Relaxed structures from a DFT study of an O vacancy holding one H in amorphous In-Sn-Zn oxide (In:Sn:Zn = 1:1:1)

They can include metastable forms and reference structures, such as a clean host or a free molecule. Learned potentials proposed many of the starting structures, and made any amorphous part.

A periodic cell (HIn20O89Sn20Zn20, charge +1), relaxed in HSE06:
150
Lattice="12.3879 0 0 0 12.3879 0 0 0 12.3879" pbc="T T T"
Sn 1.552 1.334 0.113
O 2.608 3.021 0.081
Sn 10.341 3.448 0.084
In 10.8 7.005 0.108
O 12.123 0.455 0.169
O 2.987 12.309 0.207
Sn 1.513 4.791 0.329
O 4.643 10.346 0.322
In 7.428 1.941 0.457
O 12.37 3.309 0.462
O 7.344 12.258 0.505
O 5.385 7.545 0.798
O 9.678 1.696 0.928
O 11.858 8.787 0.899
O 0.308 6.279 1.137
Sn 7.401 7.669 1.056
O 9.986 10.921 1.115
Sn 1.272 8.292 1.73
O 1.984 10.214 1.696
Sn 10.909 0.212 1.764
O 4.694 4.26 1.786
Zn 4.106 6.309 1.81
O 9.527 7.462 1.808
Zn 5.146 9.4 1.988
O 9.769 4.211 2.103
O 7.363 5.851 2.143
O 1.674 1.372 2.154
In 8.095 11.178 2.159
O 1.847 4.357 2.325
O 7.152 9.225 2.34
O 7.271 2.484 2.437
Zn 0.156 3.223 2.424
Zn 10.745 9.039 2.509
In 3.16 11.887 2.478
O 4.435 1.163 2.562
O 2.485 7.045 2.755
In 3.313 2.941 2.939
O 11.373 1.847 2.996
Sn 9.093 5.967 3.134
In 9.26 2.341 3.152
O 11.944 11.578 3.165
O 9.437 0.171 3.281
Zn 5.955 4.876 3.251
O 12.343 8.023 3.344
In 0.343 5.835 3.368
O 4.297 10.338 3.459
O 6.784 11.937 3.561
Sn 6.107 1.442 3.724
H 12.203 4.102 3.777
O 5.067 6.655 3.791
O 9.638 9.903 3.793
In 0.633 0.862 4.034
O 5.104 3.216 4.244
O 10.676 5.846 4.27
Zn 8.044 9.057 4.291
O 8.059 7.132 4.479
O 2.292 12.008 4.457
O 2.108 2.273 4.723
Sn 10.558 11.425 4.756
O 7.968 2.032 4.919
In 3.197 6.869 4.874
Zn 2.951 10.148 4.953
Zn 5.633 11.025 4.954
O 5.164 0.638 5.275
O 2.114 8.548 5.332
O 3.184 4.856 5.446
In 0.117 8.367 5.435
O 6.489 5.036 5.516
O 0.685 5.947 5.496
Sn 6.275 7.14 5.498
O 6.592 9.347 5.505
O 11.673 0.594 5.62
O 12 10.34 5.691
Sn 3.295 0.775 5.894
In 1.546 3.768 6.192
Sn 4.835 3.973 6.179
O 11.84 3.537 6.301
In 7.977 3.58 6.342
Sn 11.187 5.47 6.322
Zn 8.106 0.587 6.371
O 4.507 7.377 6.397
O 3.842 11.158 6.402
O 9.385 11.524 6.385
O 9.243 5.125 6.578
O 11.082 7.529 6.647
O 3.618 2.517 6.921
Zn 11.013 1.895 6.973
In 0.317 11.652 7.135
O 1.8 0.733 7.261
O 6.242 2.97 7.301
O 6.775 11.877 7.296
O 6.937 7.386 7.401
O 9.132 2.167 7.459
Zn 6.912 9.661 7.481
Zn 8.243 6.105 7.913
O 4.704 5.027 8.03
O 1.706 10.4 8.066
O 1.613 3.714 8.307
Zn 5.038 7.468 8.316
O 11.372 0.348 8.371
O 11.509 5.664 8.375
Sn 3.616 10.774 8.361
O 5.19 9.582 8.506
In 9.701 11.212 8.543
O 11.246 9.742 8.564
Sn 11.137 7.698 8.675
O 4.209 0.288 8.827
In 2.643 1.876 8.886
Sn 6.298 0.32 8.993
O 9.284 7.14 9.124
O 8.155 9.834 9.074
Sn 5.825 3.815 9.173
O 7.771 4.514 9.164
In 2.856 5.008 9.259
O 8.36 0.329 9.482
In 8.768 2.457 9.532
Zn 0.667 9.758 9.509
O 0.448 7.852 9.669
O 6.6 2.109 9.815
O 3.582 6.871 9.764
O 3.949 3.298 10.04
Zn 11.855 4.662 9.952
O 6.228 7.749 10.216
O 3.426 10.097 10.315
In 11.657 0.745 10.411
Sn 8.299 8.303 10.404
O 1.301 1.333 10.483
O 10.737 2.678 10.456
O 6.108 11.624 10.641
Zn 1.9 7.274 10.732
O 10.218 11.575 10.725
O 1.206 5.236 10.773
In 5.503 9.637 10.795
O 5.81 4.809 11.099
Zn 7.814 5.103 11.101
O 10.286 8.474 11.085
O 0.754 10.647 11.211
Zn 8.182 11.525 11.234
Zn 4.906 6.674 11.312
O 10.679 5.191 11.548
O 8.433 3.342 11.677
O 8.27 6.766 11.865
O 7.56 9.39 11.949
In 11.2 10.19 11.879
Sn 2.568 10.328 12.105
Sn 4.49 3.685 12.199
O 5.426 1.944 12.329
O 3.41 5.541 12.332
O 2.246 8.292 12.329
Zn 5.181 12.348 12.305
